Relaxed surfaces of RhCo2 (Pnma)

Miller indices refer to the conventional cell with roughly a = 4.5 Å, b = 4.2 Å, c = 7.7 Å. A slab's termination, or an adsorbate's site, needn't be the most stable one. Unless it was free, the lattice is the bulk crystal's, which may come from another functional.

A (010) slab (24 Co and 12 Rh atoms, net moment 58.2 μB), relaxed in r2SCAN:
36
Lattice="4.5097 0 0 0 7.6899 0 0 0 24.688" pbc="T T F"
Rh 3.013 5.063 7.127
Rh 0.758 6.472 7.127
Co 3.023 0.024 7.23
Co 0.769 3.821 7.23
Co 0.837 1.32 7.268
Co 3.092 2.525 7.268
Co 1.488 5.173 9.144
Co 3.743 6.362 9.144
Co 3.845 3.872 9.18
Co 1.59 7.663 9.18
Rh 3.846 1.212 9.269
Rh 1.591 2.633 9.269
Co 2.949 0.018 11.333
Co 0.694 3.827 11.333
Rh 2.943 5.057 11.274
Rh 0.688 6.477 11.274
Co 0.822 1.322 11.366
Co 3.077 2.522 11.366
Co 1.433 5.167 13.322
Co 3.688 6.367 13.322
Rh 3.821 1.213 13.413
Rh 1.566 2.632 13.413
Co 3.816 3.863 13.355
Co 1.561 7.672 13.355
Rh 2.918 5.057 15.419
Rh 0.664 6.478 15.419
Co 2.92 0.027 15.508
Co 0.767 1.328 15.544
Co 3.022 2.517 15.544
Co 0.665 3.818 15.508
Co 1.418 5.165 17.42
Co 3.673 6.37 17.42
Co 3.741 3.869 17.458
Co 1.486 7.666 17.458
Rh 3.752 1.218 17.561
Rh 1.497 2.627 17.561

A (100) slab (24 Co and 12 Rh atoms, net moment 58.2 μB), relaxed in r2SCAN:
36
Lattice="4.1392 0 0 0 7.6899 0 0 0 26.507" pbc="T T F"
Rh 3.104 2.573 7.174
Co 3.104 7.66 7.359
Co 3.104 5.097 7.48
Co 1.035 1.286 7.991
Rh 1.035 6.416 7.968
Co 1.035 3.786 8.053
Rh 3.104 1.23 9.453
Co 3.104 3.809 9.451
Co 3.104 6.371 9.569
Co 1.035 2.503 10.224
Rh 1.035 5.049 10.28
Co 1.035 7.668 10.257
Rh 3.104 2.618 11.72
Co 3.104 7.684 11.706
Co 3.104 5.154 11.817
Co 1.035 1.31 12.456
Co 1.035 3.83 12.546
Rh 1.035 6.472 12.544
Rh 3.104 1.218 13.963
Co 3.104 3.86 13.961
Co 3.104 6.38 14.051
Co 1.035 2.536 14.69
Co 1.035 0.005 14.801
Rh 1.035 5.071 14.787
Co 3.104 0.021 16.25
Rh 3.104 2.641 16.227
Co 3.104 5.187 16.283
Co 1.035 1.319 16.937
Co 1.035 3.881 17.056
Rh 1.035 6.459 17.054
Rh 3.104 1.274 18.539
Co 3.104 3.904 18.454
Co 3.104 6.404 18.516
Co 1.035 2.593 19.027
Co 1.035 0.03 19.148
Rh 1.035 5.117 19.333

A (103) slab (40 Co and 20 Rh atoms, net moment 97.8 μB), relaxed in r2SCAN:
60
Lattice="4.1392 0 0 0 15.5619 0 0 0 24.1464" pbc="T T F"
Rh 1.035 10.447 7.232
Rh 1.035 7.8 7.28
Co 1.035 15.508 7.324
Co 1.035 2.559 7.374
Co 1.035 5.242 7.405
Co 1.035 12.977 7.4
Rh 3.104 3.923 7.832
Rh 3.104 1.198 7.904
Co 3.104 6.525 7.979
Co 3.104 9.175 8.024
Co 3.104 14.194 8.003
Co 3.104 11.738 8.064
Co 1.035 1.343 9.443
Co 1.035 3.885 9.394
Co 1.035 9.118 9.447
Co 1.035 6.473 9.453
Rh 1.035 14.337 9.485
Rh 1.035 11.66 9.576
Co 3.104 2.571 10.1
Co 3.104 0.101 10.245
Rh 3.104 5.132 10.21
Rh 3.104 7.797 10.168
Co 3.104 10.35 10.2
Co 3.104 13.055 10.231
Rh 1.035 2.723 11.624
Co 1.035 5.295 11.702
Co 1.035 7.786 11.669
Co 1.035 10.302 11.738
Rh 1.035 0.075 11.781
Co 1.035 13.029 11.774
Co 3.104 1.46 12.408
Co 3.104 6.467 12.445
Rh 3.104 11.687 12.366
Co 3.104 14.295 12.372
Co 3.104 3.976 12.477
Rh 3.104 9.039 12.522
Co 1.035 1.412 13.946
Rh 1.035 6.63 13.937
Co 1.035 11.661 13.901
Co 1.035 14.269 13.915
Rh 1.035 3.965 13.979
Co 1.035 9.191 14.046
Rh 3.104 0.102 14.57
Co 3.104 2.644 14.699
Co 3.104 5.289 14.694
Co 3.104 10.419 14.704
Rh 3.104 12.987 14.661
Co 3.104 7.877 14.752
Co 1.035 0.024 16.082
Co 1.035 2.587 16.123
Co 1.035 13.13 16.143
Co 1.035 5.237 16.167
Rh 1.035 10.564 16.243
Rh 1.035 7.839 16.314
Co 3.104 6.52 16.741
Co 3.104 14.347 16.746
Co 3.104 9.203 16.773
Co 3.104 11.816 16.822
Rh 3.104 1.315 16.915
Rh 3.104 3.962 16.866

A (210) slab (48 Co and 24 Rh atoms, net moment 118.5 μB), relaxed in r2SCAN:
72
Lattice="7.6899 0 0 0 9.4271 0 0 0 24.7036" pbc="T T F"
Co 6.156 3.439 7.231
Co 5.379 8.153 7.231
Rh 1.028 3.417 7.314
Co 3.661 3.46 7.33
Rh 2.817 8.131 7.314
Co 0.184 8.173 7.33
Rh 6.566 1.006 7.433
Rh 4.969 5.72 7.433
Co 3.917 1.038 7.525
Co 7.618 5.752 7.525
Co 1.398 0.867 7.716
Co 2.446 5.581 7.716
Co 5.172 2.393 9.147
Co 6.363 7.107 9.147
Rh 2.628 2.316 9.28
Co 7.683 2.319 9.303
Rh 1.217 7.029 9.28
Co 3.852 7.032 9.303
Rh 6.466 4.598 9.439
Rh 5.069 9.312 9.439
Co 3.841 4.588 9.454
Co 0.004 9.302 9.454
Co 1.311 4.464 9.622
Co 2.534 9.177 9.622
Co 6.344 1.313 11.143
Co 5.191 6.026 11.143
Co 3.852 1.232 11.248
Co 7.683 5.946 11.248
Rh 1.205 1.225 11.269
Rh 2.64 5.939 11.269
Rh 5.04 3.489 11.443
Rh 6.495 8.203 11.443
Co 7.682 3.482 11.465
Co 3.853 8.196 11.465
Co 2.505 3.413 11.599
Co 1.34 8.126 11.599
Co 5.185 0.222 13.105
Co 6.349 4.936 13.105
Co 0.008 0.153 13.239
Co 3.837 4.866 13.239
Rh 2.65 0.146 13.26
Rh 1.195 4.859 13.26
Rh 6.484 2.41 13.434
Rh 5.05 7.123 13.434
Co 3.838 2.403 13.456
Co 0.007 7.116 13.456
Co 1.346 2.322 13.561
Co 2.499 7.036 13.561
Co 5.156 3.884 15.082
Co 6.379 8.598 15.082
Co 7.686 3.76 15.25
Co 3.849 8.473 15.25
Rh 2.621 3.75 15.265
Rh 1.224 8.464 15.265
Co 0.007 1.316 15.401
Rh 5.062 1.319 15.423
Co 3.838 6.029 15.401
Rh 6.473 6.033 15.423
Co 2.518 1.242 15.557
Co 1.327 5.955 15.557
Co 6.291 2.767 16.988
Co 5.243 7.481 16.988
Co 3.773 2.597 17.179
Co 0.072 7.31 17.179
Rh 1.124 2.628 17.271
Rh 2.721 7.342 17.271
Co 4.029 0.175 17.374
Rh 6.661 0.218 17.389
Rh 4.873 4.931 17.389
Co 7.506 4.889 17.374
Co 1.534 0.195 17.473
Co 2.311 4.909 17.473
